Relaxed surfaces of Si9Be2S20 (I-42m)

Miller indices refer to the conventional cell with roughly a = 5.2 Å, c = 53.5 Å. A slab's termination, or an adsorbate's site, needn't be the most stable one. Unless it was free, the lattice is the bulk crystal's, which may come from another functional.

A (100) slab (8 Be, 80 S and 36 Si atoms), relaxed in r2SCAN with the first 42 atoms held:
124
Lattice="5.1875 0 0 0 53.5586 0 0 0 24.0304" pbc="T T F"
Be 0 13.39 10.718
Si 2.594 15.71 10.718
Si 2.594 18.462 10.718
Si 2.594 21.235 10.718
Si 2.594 24.007 10.718
Si 2.594 26.779 10.718
Si 2.594 29.551 10.718
Si 2.594 32.323 10.718
Si 2.594 35.097 10.718
Si 2.594 37.849 10.718
Be 0 40.169 10.718
S 3.744 17.083 11.869
S 1.449 19.849 11.863
S 3.739 22.621 11.863
S 1.449 25.393 11.863
S 3.739 28.165 11.863
S 1.449 30.937 11.863
S 3.738 33.71 11.863
S 1.443 36.475 11.869
S 3.923 12.248 12.047
S 1.329 14.532 11.983
S 3.858 39.027 11.983
S 1.265 41.311 12.047
S 4.043 1.386 12.167
S 1.145 4.158 12.167
S 4.043 6.93 12.167
S 1.151 9.696 12.162
S 4.037 43.862 12.162
S 1.145 46.628 12.167
S 4.042 49.401 12.167
S 1.145 52.173 12.167
Si 0 0 13.312
Si 0 2.772 13.312
Si 0 5.544 13.312
Si 0 8.317 13.312
Si 0 11.069 13.312
Be 2.594 13.39 13.312
Be 2.594 40.169 13.312
Si 0 42.489 13.312
Si 0 45.241 13.312
Si 0 48.015 13.312
Si 0 50.787 13.312
S 4.102 1.403 6.512
S 1.139 4.168 6.538
S 4.049 49.391 6.538
S 1.085 52.155 6.512
S 4.152 6.979 6.622
S 1.036 46.58 6.622
S 1.063 9.828 6.795
S 4.124 43.731 6.795
S 3.767 12.314 6.982
S 1.42 41.245 6.982
Si 0 0 7.694
Si 0.028 2.774 7.708
Si 5.16 50.785 7.708
Si 0.059 5.548 7.755
Si 5.128 48.011 7.755
Si 0.033 8.319 7.895
Si 5.154 45.239 7.895
Si 5.054 11.07 8.041
Si 0.134 42.489 8.041
Be 2.806 13.012 8.578
Be 2.381 40.546 8.578
S 1.137 1.369 8.872
S 4.11 4.151 8.903
S 1.078 49.408 8.903
S 4.051 52.189 8.872
S 1.208 6.885 8.956
S 3.98 46.674 8.956
S 4.07 9.552 9.195
S 1.117 44.006 9.195
S 1.155 12.191 9.433
S 4.032 41.368 9.433
S 3.88 14.526 9.483
S 1.488 17.069 9.519
S 3.698 19.845 9.534
S 1.486 22.62 9.537
S 3.702 25.393 9.537
S 1.486 28.166 9.537
S 3.702 30.939 9.537
S 1.49 33.714 9.534
S 3.699 36.489 9.519
S 1.308 39.032 9.483
S 1.108 1.387 14.493
S 4.08 4.16 14.493
S 1.104 6.934 14.496
S 4.082 9.71 14.511
S 1.286 12.253 14.548
S 3.902 41.306 14.548
S 1.106 43.849 14.511
S 4.084 46.624 14.496
S 1.108 49.399 14.493
S 4.08 52.172 14.493
S 3.749 14.588 14.598
S 1.438 38.97 14.598
S 1.477 17.227 14.836
S 3.711 36.332 14.836
S 3.801 19.895 15.074
S 1.516 22.628 15.128
S 3.672 30.93 15.128
S 1.386 33.664 15.074
S 3.73 25.41 15.159
S 1.457 28.149 15.159
Be 0.212 13.767 15.453
Be 4.975 39.792 15.453
Si 2.46 15.709 15.989
Si 2.728 37.849 15.989
Si 2.627 18.46 16.136
Si 2.561 35.098 16.136
Si 2.653 21.232 16.276
Si 2.622 24.005 16.322
Si 2.594 26.779 16.336
Si 2.566 29.553 16.322
Si 2.534 32.327 16.276
S 1.174 14.465 17.048
S 4.014 39.093 17.048
S 3.657 16.952 17.236
S 1.531 36.607 17.236
S 1.558 19.8 17.409
S 3.629 33.758 17.409
S 3.732 22.612 17.492
S 1.509 25.376 17.518
S 3.679 28.183 17.518
S 1.455 30.947 17.492

A (101) slab (4 Be, 40 S and 18 Si atoms), relaxed in r2SCAN with the first 20 atoms held:
62
Lattice="5.1875 0 0 -2.5937 26.9046 0 0 0 23.7622" pbc="T T F"
S -1.449 22.155 10.038
Si 0 7.778 10.101
S 1.449 24.915 10.305
Si 0 10.518 10.367
S 1.145 0.769 10.573
Be 2.594 12.827 10.59
S 4.042 3.528 10.84
S 1.145 6.288 11.107
S 4.037 9.04 11.379
S 1.265 11.569 11.739
S -1.329 13.836 12.023
S 1.443 16.364 12.383
S -1.449 19.117 12.655
S 1.449 21.876 12.922
Be 0 12.577 13.172
S -1.449 24.635 13.19
Si 2.594 14.887 13.396
S 4.043 0.49 13.457
S 1.145 3.249 13.724
Si 2.594 17.626 13.661
S -1.16 14.284 6.982
S 1.588 16.824 7.116
S -1.471 19.659 7.385
S 1.509 22.415 7.684
S -1.473 25.153 7.989
S 4.079 0.996 8.249
Si 2.758 15.405 8.187
Si 2.625 18.15 8.427
S 1.105 3.755 8.513
Be -0.204 13.413 8.495
Si 2.611 20.908 8.708
S 4.084 6.52 8.784
S 1.105 9.281 9.042
Si 2.605 23.655 9.021
S 3.906 11.819 9.249
Si 2.592 26.407 9.291
S 1.445 14.145 9.429
S -1.417 16.737 9.529
Si 0 2.259 9.556
S 1.445 19.414 9.682
Si -0.002 5.018 9.822
Si 2.592 20.387 13.94
S 4.039 5.991 14.08
S 1.177 8.668 14.233
Si 2.594 23.145 14.206
S 4.039 11.26 14.333
S 1.312 13.585 14.513
Si 2.592 25.902 14.471
Si 0.012 1.749 14.741
S -1.488 16.124 14.72
S 1.49 18.884 14.979
Si 0.018 4.496 15.054
S -1.489 21.649 15.249
Si 0.031 7.255 15.335
Be 2.39 11.991 15.268
S 1.485 24.408 15.513
Si 0.164 9.999 15.575
S 1.121 0.251 15.773
S 4.103 2.989 16.078
S 1.122 5.746 16.377
S 4.182 8.58 16.646
S 1.434 11.121 16.78

A (110) slab (6 Be, 60 S and 27 Si atoms), relaxed in r2SCAN with the first 35 atoms held:
93
Lattice="7.3362 0 0 -3.6681 26.7793 0 0 0 24.7243" pbc="T T F"
S 0 12.248 10.482
Be -1.834 13.39 10.528
Be 1.834 13.39 10.528
S 3.668 12.248 10.574
S 3.668 1.386 10.743
S 3.668 6.93 10.743
S 0 17.083 10.735
S 0 22.621 10.743
Si 3.668 0 12.362
Si 3.668 2.772 12.362
S 2.049 4.158 12.362
S 5.287 4.158 12.362
Si 3.668 5.544 12.362
Si 3.668 8.317 12.362
S 2.041 9.696 12.362
S 5.295 9.696 12.362
Si 3.668 11.069 12.362
S -1.788 14.532 12.362
S 1.788 14.532 12.362
Si 0 15.71 12.362
Si 0 18.462 12.362
S -1.619 19.849 12.362
S 1.619 19.849 12.362
Si 0 21.235 12.362
Si 0 24.007 12.362
S -1.619 25.393 12.362
S 1.619 25.393 12.362
S 3.668 1.386 13.981
S 3.668 6.93 13.981
S 0 17.083 13.989
S 0 22.621 13.981
S 0 12.248 14.242
S 3.668 12.248 14.151
Be -1.834 13.39 14.196
Be 1.834 13.39 14.196
S 0.006 1.492 6.747
S 3.677 22.714 6.708
S 0.003 7.057 6.856
S -0.005 12.48 6.93
S 3.667 17.029 6.973
Be -0.003 14.042 8.123
S -2.044 19.94 8.328
S 2.048 19.944 8.323
Si 3.672 21.336 8.326
Si 3.674 24.105 8.333
S -2.041 25.483 8.329
S 2.051 25.483 8.321
Si 0.005 0.096 8.352
Si 0.004 2.866 8.382
S 1.625 4.245 8.388
S 5.718 4.244 8.387
Si 0.003 5.636 8.438
Si 0.001 8.408 8.513
S 1.626 9.782 8.528
S 5.712 9.778 8.53
Si 3.668 18.573 8.468
Si -0.001 11.174 8.559
Si 3.667 15.842 8.724
S 1.95 14.542 8.81
S -1.938 14.562 8.827
S 3.67 22.711 9.95
S 0.002 1.456 9.987
S 0.002 6.97 10.096
S 3.667 17.352 10.217
S 3.667 17.352 14.507
S 0.002 6.97 14.629
S 0.002 1.456 14.737
S 3.67 22.711 14.775
S 1.95 14.542 15.914
S -1.938 14.562 15.898
Si 3.667 15.842 16
Si 0.001 8.408 16.212
S 1.626 9.782 16.196
S 5.712 9.778 16.194
Si -0.001 11.174 16.165
Si 0.004 2.866 16.342
S 1.625 4.245 16.336
S 5.718 4.244 16.338
Si 0.003 5.636 16.287
Si 3.668 18.573 16.256
Si 0.005 0.096 16.372
S -2.044 19.94 16.396
S 2.048 19.944 16.401
Si 3.672 21.336 16.398
Si 3.674 24.105 16.391
S -2.041 25.483 16.396
S 2.051 25.483 16.404
Be -0.003 14.042 16.601
S -0.005 12.48 17.794
S 3.667 17.029 17.751
S 0.003 7.057 17.868
S 0.006 1.492 17.978
S 3.677 22.714 18.016
